Relaxed point defects in Sn5Se4 (P21/c)

Each is one defect in a periodic cell, named by the atoms that it adds and removes. Nearby atoms may have rearranged, and its site needn't be the most stable one. Unless it was free, the lattice is the bulk crystal's, which may come from another functional.

One interstitial F atom (FSe24Sn30, charge -1), loosely relaxed in r2SCAN+rVV10:
55
Lattice="-7.6387 5.7776 0.4819 4.2712 0 11.4887 7.6387 11.5552 -0.4819" pbc="T T T"
Sn 0.087 5.797 0.014
Sn 2.448 9.976 0.035
Sn 4.668 7.685 0.123
Sn -0.227 11.617 0.108
Sn -4.978 4.203 0.467
Se 6.845 9.663 1.042
Se -1.124 3.733 1.642
Se 3.331 5.926 1.742
Se -1.217 9.531 1.736
Se 3.789 12.013 1.668
Sn 0.842 2 2.247
Se -3.891 6.357 2.161
Sn 0.861 7.834 2.308
F 4.377 8.534 2.266
Sn 0.838 13.464 2.331
Sn 5.319 10.335 3.07
Sn -2.353 4.808 3.72
Sn -2.484 10.578 3.808
Se 7.237 12.305 3.755
Se 2.224 15.096 3.935
Se 2.189 3.508 3.997
Se 2.077 9.567 4.008
Se -0.455 6.607 4.335
Se -0.646 12.468 4.354
Sn 3.325 7.372 5.293
Sn 5.989 14.241 5.335
Sn 3.283 12.845 5.375
Sn 5.948 8.801 5.544
Sn 8.584 10.307 5.655
Sn -4.357 7.04 5.922
Sn -1.764 8.646 5.966
Sn 0.808 4.328 6.175
Sn 0.72 10.294 6.235
Se 4.672 5.115 7.017
Se 4.668 10.843 7.195
Se -2.755 4.915 7.466
Se 2.014 8.14 7.585
Se 2.086 13.897 7.615
Se 2.063 2.279 7.679
Sn 6.684 6.801 7.743
Sn 6.593 12.564 7.838
Sn -0.754 6.652 8.038
Sn 3.552 3.974 9.132
Sn 3.583 15.561 9.082
Sn 3.384 9.708 9.261
Se 8.07 11.006 9.426
Se 5.328 7.875 9.789
Se 0.649 5.258 9.874
Se 0.571 11.143 9.881
Se 5.324 13.685 9.873
Se -2.19 7.853 9.995
Sn 9.211 13.183 11
Sn 1.653 7.427 11.518
Sn -3.253 5.984 11.8
Sn -0.712 9.704 11.768

One interstitial F atom (FSe24Sn30, charge +1), relaxed in r2SCAN+rVV10:
55
Lattice="-7.6387 5.7776 0.4819 4.2712 0 11.4887 7.6387 11.5552 -0.4819" pbc="T T T"
F 6.29 12.403 -0.352
Sn 2.486 9.694 -0.018
Sn 2.684 4.141 0.07
Sn -0.027 5.757 0.093
Sn -7.183 5.533 0.554
Sn -4.29 4.312 0.747
Se 6.513 9.477 1.08
Se 3.743 6.346 1.642
Se -1.358 3.758 1.714
Se 3.477 11.933 1.658
Se -1.087 9.545 1.781
Se -3.82 6.589 2.197
Sn 0.646 1.97 2.311
Sn 0.708 13.393 2.279
Sn 0.817 7.712 2.361
Sn 5.212 10.522 3.135
Sn -2.483 10.593 3.809
Se 2.178 15.064 3.786
Se 2.127 3.464 3.946
Sn -2.4 4.93 3.88
Se 7.062 12.318 3.856
Se 2.201 9.328 3.973
Se -0.511 12.344 4.387
Se -0.4 6.564 4.472
Sn 3.417 7.159 5.3
Sn 3.285 12.921 5.373
Sn 5.988 8.696 5.481
Sn 8.586 10.294 5.541
Sn 5.925 14.399 5.503
Sn -4.332 7.054 5.976
Sn -1.73 8.642 6.046
Sn 0.888 4.356 6.216
Sn 0.854 10.171 6.194
Se 4.728 4.967 7.126
Se 4.64 10.719 7.096
Se 2.053 7.977 7.531
Se -2.772 4.986 7.627
Se 2.1 13.916 7.631
Sn 6.697 6.723 7.703
Sn 6.572 12.408 7.693
Se 2.075 2.209 7.76
Sn -0.905 6.801 8.34
Sn 3.554 3.877 9.249
Sn 3.427 9.536 9.198
Sn 3.626 15.44 9.193
Se 8.045 10.781 9.324
Se 5.348 7.728 9.767
Se 0.502 10.963 9.843
Se 5.454 13.544 9.808
Se 0.766 5.352 9.888
Se -2.205 7.808 10.401
Sn 8.527 13.038 10.797
Sn 1.568 13.127 11.399
Sn 4.238 11.53 11.454
Sn 1.765 7.656 11.568

One interstitial F atom (FSe24Sn30, atomic moments summing to 0.6 μB), loosely relaxed in r2SCAN+rVV10:
55
Lattice="-7.6387 5.7776 0.4819 4.2712 0 11.4887 7.6387 11.5552 -0.4819" pbc="T T T"
Sn 7.629 11.527 -0.308
Sn 2.65 3.982 -0.122
Sn 2.66 9.84 -0.096
Sn -0.012 5.653 0.037
Sn -4.986 4.038 0.514
Se 6.369 9.634 1.417
Se -0.994 9.505 1.536
Se 3.501 12.06 1.52
Se 3.744 6.153 1.574
Se -1.139 3.64 1.754
Se -3.916 6.328 2.137
Sn 1.128 2.091 2.219
Sn 0.854 7.662 2.205
Sn 0.609 13.528 2.276
Sn 4.939 10.882 3.416
Sn -2.319 10.423 3.604
F 5.701 12.926 3.643
Sn -2.423 4.81 3.725
Se 2.295 9.254 3.811
Se 2.146 4.022 3.973
Se 2.287 14.655 3.989
Se -0.547 6.644 4.298
Se -0.541 12.258 4.318
Se 0.825 0.73 4.474
Sn 3.146 1.775 5.261
Sn 3.391 7.067 5.382
Sn 5.718 14.357 5.448
Sn 5.938 8.736 5.474
Sn 8.678 9.992 5.659
Sn 3.266 12.531 5.707
Sn -1.537 8.703 6.018
Sn 1.044 10.339 5.972
Sn 0.599 4.54 6.132
Se 4.708 4.946 7.123
Se 4.841 10.612 7.302
Se -3.134 5.013 7.47
Se 2.016 8.049 7.509
Se 1.902 2.415 7.588
Sn 6.608 6.738 7.708
Sn 6.827 12.411 7.653
Se 2.056 13.677 7.836
Sn -1.061 6.619 8.162
Sn 3.446 3.83 9.214
Sn 3.561 15.453 9.23
Sn 3.388 9.483 9.296
Se 8.309 10.979 9.356
Se 5.57 13.683 9.693
Se 5.364 7.705 9.815
Se 0.567 11.035 9.782
Se 0.486 5.233 9.904
Se -2.334 7.742 10.225
Sn 9.281 13.21 11.072
Sn 4.336 11.66 11.37
Sn 1.571 13.152 11.438
Sn 1.615 7.37 11.455
